Relaxed surfaces of Ba2SiS3F2 (Pnma)

Miller indices refer to the conventional cell with roughly a = 6.2 Å, b = 18.1 Å, c = 6.2 Å. A slab's termination, or an adsorbate's site, needn't be the most stable one. Unless it was free, the lattice is the bulk crystal's, which may come from another functional.

A (111) slab (24 Ba, 24 F, 36 S and 12 Si atoms), relaxed in r2SCAN+rVV10:
96
Lattice="8.739 0 0 4.1358 19.0933 0 0 0 29.6232" pbc="T T F"
S 5.328 3.917 8.074
S 0.894 3.999 8.159
S 5.289 7.511 8.866
S 9.578 7.513 8.926
Si 8.92 5.624 9.092
Si 5.405 5.523 9.348
F 1.039 0.735 9.615
F 5.392 0.661 9.612
F 3.085 10.533 9.584
F 7.421 10.658 9.6
Ba 3.232 2.191 9.805
Ba 7.535 2.179 9.784
Ba 9.654 11.698 10.026
Ba 5.188 11.859 9.994
S 4.093 14.965 10.027
S 7.354 5.279 10.512
S 3.671 5.185 10.794
S 9.615 14.719 11.083
Ba 3.176 8.336 11.157
Ba 7.437 8.41 11.17
Ba 5.171 17.858 11.279
Ba 9.611 17.935 11.386
F 3.256 0.151 11.573
F 7.638 0.211 11.6
F 9.697 9.783 11.631
F 5.293 9.89 11.627
Si 11.743 14.577 11.773
S 1.021 2.955 12.169
S 7.335 12.541 12.215
S 5.536 2.901 12.398
S 3.161 12.565 12.382
Si 4.609 4.765 12.687
Si 8.24 14.335 12.769
S 9.727 6.605 13.002
S 7.326 16.195 13.031
S 5.531 6.563 13.232
S 11.889 16.148 13.17
Si 1.184 4.584 13.475
F 3.213 9.312 13.687
F 7.575 9.288 13.716
F 5.309 18.806 13.717
F 9.678 18.859 13.771
Ba 3.342 1.204 14.064
Ba 7.753 1.208 14.083
Ba 5.395 10.72 14.146
Ba 9.76 10.73 14.121
S 3.17 4.379 14.359
S 9.207 13.872 14.662
S 8.271 4.224 14.961
S 5.569 13.717 15.264
Ba 3.344 7.376 15.478
Ba 7.718 7.366 15.502
Ba 9.725 16.889 15.54
Ba 5.397 16.892 15.559
F 5.526 8.784 15.936
F 9.903 8.809 15.907
F 11.936 18.33 15.852
F 7.566 18.384 15.906
Si 7.555 13.513 16.148
S 3.208 11.533 16.391
S 5.589 1.948 16.453
S 1.413 1.901 16.592
S 7.751 11.491 16.621
Si 9.238 3.761 16.854
Si 4.13 13.332 16.936
S 5.578 5.532 17.242
S 11.942 15.195 17.225
S 1.404 5.555 17.408
S 7.718 15.141 17.454
Si 5.735 3.519 17.85
F 3.446 8.206 17.996
F 7.781 8.314 17.992
F 9.84 17.885 18.023
F 5.483 17.945 18.05
Ba 7.867 0.161 18.237
Ba 3.568 0.238 18.344
S 7.863 3.377 18.54
Ba 10.041 9.686 18.453
Ba 5.563 9.761 18.467
S 5.068 12.911 18.829
S 10.124 12.818 19.111
S 4.646 3.131 19.597
Ba 3.551 6.237 19.629
Ba 7.824 6.398 19.598
Ba 5.507 15.905 19.819
Ba 9.943 15.917 19.839
F 10.057 7.438 20.023
F 5.654 7.563 20.039
F 7.7 17.362 20.008
F 12.086 17.435 20.011
Si 3.334 12.573 20.275
Si 8.558 12.472 20.531
S 7.9 10.583 20.697
S 3.45 10.585 20.758
S 7.845 14.097 21.464
S 3.411 14.179 21.549

A (101) slab (24 Ba, 24 F, 36 S and 12 Si atoms), relaxed in r2SCAN+rVV10:
96
Lattice="8.739 0 0 0 18.5881 0 0 0 27.0201" pbc="T T F"
S 8.698 13.941 7.515
S 1.147 2.81 8.037
S 1.147 6.484 8.037
S 5.442 2.849 8.105
S 5.442 6.445 8.105
F 7.699 9.543 8.058
F 3.299 9.668 8.051
F 3.299 18.214 8.051
F 7.699 18.339 8.058
Ba 5.53 10.769 8.248
Ba 1.07 10.911 8.185
Ba 1.07 16.972 8.185
Ba 5.53 17.113 8.248
S 5.491 13.941 8.621
Si 4.753 4.647 8.671
Si 1.247 4.647 8.944
Si 7.616 13.941 9.316
Ba 3.307 1.459 10.107
Ba 7.782 1.519 10.111
S 3.192 4.647 10.136
Ba 3.307 7.835 10.107
Ba 7.782 7.775 10.111
F 5.565 0.017 10.243
F 5.565 9.277 10.243
F 1.168 9.385 10.222
S 3.222 12.072 10.211
S 3.222 15.81 10.211
F 1.168 18.497 10.222
S 7.779 12.115 10.346
S 7.779 15.767 10.346
S 8.263 4.647 10.438
Si 4.128 13.941 10.371
S 5.577 2.775 12.278
S 5.577 6.519 12.278
S 5.105 13.941 12.306
F 3.44 0.016 12.384
Si 0.456 4.647 12.385
F 3.44 9.278 12.384
F 7.82 9.298 12.353
F 7.82 18.584 12.353
S 1.384 2.773 12.52
S 1.384 6.521 12.52
Ba 1.265 10.771 12.493
Ba 5.628 10.766 12.464
Ba 1.265 17.111 12.493
Ba 5.628 17.116 12.464
S 1.461 13.941 12.927
Si 5.759 4.647 13.184
Si 3.448 13.941 13.836
S 7.745 4.647 14.093
Ba 7.941 1.477 14.527
Ba 7.941 7.817 14.527
S 7.823 12.067 14.5
S 7.823 15.815 14.5
Ba 3.579 1.472 14.556
Ba 3.579 7.822 14.556
F 5.766 9.31 14.636
Si 0.012 13.941 14.635
F 5.766 18.572 14.636
F 1.387 0.004 14.667
S 4.101 4.647 14.714
F 1.387 9.29 14.667
S 3.63 12.069 14.742
S 3.63 15.813 14.742
Si 5.079 4.647 16.649
S 0.943 13.941 16.582
S 1.428 2.821 16.674
S 1.428 6.473 16.674
F 8.039 0.091 16.798
S 5.985 2.778 16.809
S 5.985 6.516 16.809
F 8.039 9.203 16.798
F 3.642 9.311 16.777
F 3.642 18.571 16.777
Ba 1.424 10.813 16.909
Ba 5.9 10.754 16.913
S 6.015 13.941 16.885
Ba 1.424 17.069 16.909
Ba 5.9 17.129 16.913
Si 1.59 4.647 17.704
Si 7.959 13.941 18.076
Si 4.454 13.941 18.349
S 3.715 4.647 18.4
Ba 3.676 1.475 18.773
Ba 8.136 1.617 18.835
Ba 8.136 7.677 18.835
Ba 3.676 7.819 18.773
S 3.765 12.143 18.915
S 3.765 15.739 18.915
F 1.508 0.249 18.962
F 5.908 0.374 18.969
F 5.908 8.92 18.969
F 1.508 9.045 18.962
S 8.059 12.104 18.983
S 8.059 15.778 18.983
S 0.508 4.647 19.505
